Relaxed surfaces of Te6Bi2GaAs (P3m1)

Miller indices refer to the conventional cell with roughly a = 4.2 Å, c = 20.9 Å. A slab's termination, or an adsorbate's site, needn't be the most stable one. Unless it was free, the lattice is the bulk crystal's, which may come from another functional.

A (0001) slab (1 As, 2 Bi, 1 Ga and 6 Te atoms), relaxed in r2SCAN+rVV10 with the first 4 atoms held:
10
Lattice="4.2538 0 0 -2.1269 3.6839 0 0 0 32.1365" pbc="T T F"
Bi 0 2.456 12.59
Te 2.127 1.228 14.381
Te 0 0 17.407
Bi 0 2.456 19.203
Te 0 2.456 7.24
As 2.127 1.228 8.712
Te 0 0 10.489
Te 2.127 1.228 21.221
Ga 2.127 1.228 23.756
Te 0 0 24.916

A (11-20) slab (6 As, 12 Bi, 6 Ga and 36 Te atoms), relaxed in r2SCAN+rVV10 with the first 20 atoms held:
60
Lattice="7.3678 0 0 0 20.808 0 0 0 25.0945" pbc="T T F"
Te 3.684 0.049 11.484
Bi 6.14 1.845 11.484
Te 1.228 3.847 11.484
Ga 1.228 6.395 11.484
Te 3.684 7.548 11.484
Te 6.14 10.68 11.484
As 1.228 12.157 11.484
Te 3.684 13.91 11.484
Bi 6.14 16.039 11.484
Te 1.228 17.831 11.484
Te 0 0.049 13.611
Bi 2.456 1.845 13.611
Te 4.912 3.847 13.611
Ga 4.912 6.395 13.611
Te 0 7.548 13.611
Te 2.456 10.68 13.611
As 4.912 12.157 13.611
Te 0 13.91 13.611
Bi 2.456 16.039 13.611
Te 4.912 17.831 13.611
Te 1.392 3.718 6.805
Te 3.575 0.181 7.035
Te 1.344 17.617 7.011
Te 3.541 13.904 7.115
Bi 6.308 15.977 7.149
Bi 5.845 2.054 7.247
Te 3.681 7.418 7.3
Te 5.883 10.555 7.42
As 0.691 11.991 7.518
Ga 1.647 5.94 7.858
As 4.487 12.309 8.997
Te 7.158 0.171 9.078
Te 7.178 13.934 9.141
Bi 2.521 15.982 9.137
Te 5.004 17.698 9.135
Bi 2.341 1.749 9.154
Ga 4.913 6.44 9.344
Te 2.231 10.69 9.302
Te 4.809 3.813 9.409
Te 0.032 7.456 9.352
Te 1.125 3.813 15.685
Te 3.716 7.456 15.742
Ga 1.229 6.44 15.75
Te 5.915 10.69 15.792
Bi 6.025 1.749 15.94
Te 3.474 0.171 16.016
Te 3.494 13.934 15.953
Bi 6.205 15.982 15.957
Te 1.32 17.698 15.959
As 0.803 12.309 16.097
Ga 5.331 5.94 17.236
As 4.375 11.991 17.576
Te 2.199 10.555 17.674
Bi 2.162 2.054 17.848
Te 7.365 7.418 17.794
Bi 2.625 15.977 17.946
Te 7.225 13.904 17.979
Te 7.259 0.181 18.06
Te 5.028 17.617 18.084
Te 5.076 3.718 18.289

A (0001) slab (1 As, 2 Bi, 1 Ga and 6 Te atoms), relaxed in r2SCAN+rVV10 with the first 4 atoms held:
10
Lattice="4.2538 0 0 -2.1269 3.6839 0 0 0 32.2421" pbc="T T F"
Ga 2.127 1.228 13.576
Te 0 0 14.729
Te 0 2.456 17.861
As 2.127 1.228 19.338
Te 0 0 7.24
Bi 0 2.456 9.022
Te 2.127 1.228 11.042
Te 0 0 21.113
Bi 0 2.456 23.219
Te 2.127 1.228 25.011

A (01-14) slab (4 As, 8 Bi, 4 Ga and 24 Te atoms), relaxed in r2SCAN+rVV10 with the first 12 atoms held:
40
Lattice="4.2538 0 0 0 25.4972 0 0 0 25.7389" pbc="T T F"
Ga 0 6.638 10.833
Te 2.127 8.289 11.168
Te 0 4.558 12.306
Te 0 0.04 12.496
Bi 2.127 2.215 12.46
Te 2.127 22.358 13.243
Bi 0 20.186 13.276
Te 2.127 13.683 13.367
As 0 15.598 13.516
Te 2.127 17.739 13.505
Ga 2.127 8.767 13.839
Te 0 10.418 14.175
Te 2.127 17.87 7.098
Te 2.127 13.294 7.441
Bi 0 15.53 7.358
Te 2.127 9.255 7.575
As 0 10.983 7.871
Te 0 6.094 8.223
Ga 2.127 4.555 8.817
Te 2.127 2.117 9.154
Te 2.127 23.035 9.377
Bi 0 25.049 9.57
Bi 2.127 18.159 9.96
Te 0 20.262 10.088
Te 0 15.564 10.29
As 2.127 13.446 10.383
Te 0 11.501 10.507
Te 2.127 6.591 15.226
Te 2.127 2.02 15.526
Bi 0 4.171 15.667
As 2.127 17.805 16.11
Te 0 15.766 16.155
Bi 2.127 22.539 16.21
Te 0 19.848 16.353
Te 0 24.537 16.438
Ga 0 11.107 16.806
Te 2.127 12.628 17.01
Bi 2.127 7.007 18.127
Te 0 4.65 18.511
Te 0 9.192 18.557

A (01-12) slab (4 As, 8 Bi, 4 Ga and 24 Te atoms), relaxed in r2SCAN+rVV10 with the first 14 atoms held:
40
Lattice="4.2538 0 0 0 22.0739 0 0 0 28.3162" pbc="T T F"
Te 0 15.571 11.94
Bi 2.127 17.989 12.386
Te 0 20.087 12.946
Te 2.127 1.276 13.093
Ga 2.127 8.078 13.29
Bi 0 3.379 13.652
Te 2.127 5.675 14.141
Te 0 9.575 14.063
Te 2.127 12.936 14.175
As 0 14.739 14.84
Te 2.127 16.801 15.412
Bi 0 19.218 15.859
Te 2.127 21.317 16.419
Te 0 2.505 16.566
Te 2.127 10.294 7.554
As 0 11.89 8.193
Te 2.127 14.178 8.443
Bi 0 16.338 9.087
Te 2.127 18.599 9.505
Te 0 21.628 9.58
Bi 2.127 1.496 10.139
Te 0 4.114 10.424
Te 2.127 8.171 10.636
Ga 0 6.53 10.856
Te 0 11.623 10.873
As 2.127 13.49 11.284
Ga 0 9.46 16.77
Bi 2.127 4.536 17.289
Te 2.127 10.894 17.419
Te 0 14.147 17.445
Te 0 6.971 17.479
As 2.127 16.183 17.998
Te 0 17.991 18.807
Bi 2.127 20.762 19.341
Te 0 0.574 20.012
Ga 2.127 10.993 20.145
Te 2.127 4.267 20.181
Bi 0 6.65 20.395
Te 0 12.43 20.693
Te 2.127 8.679 21.332
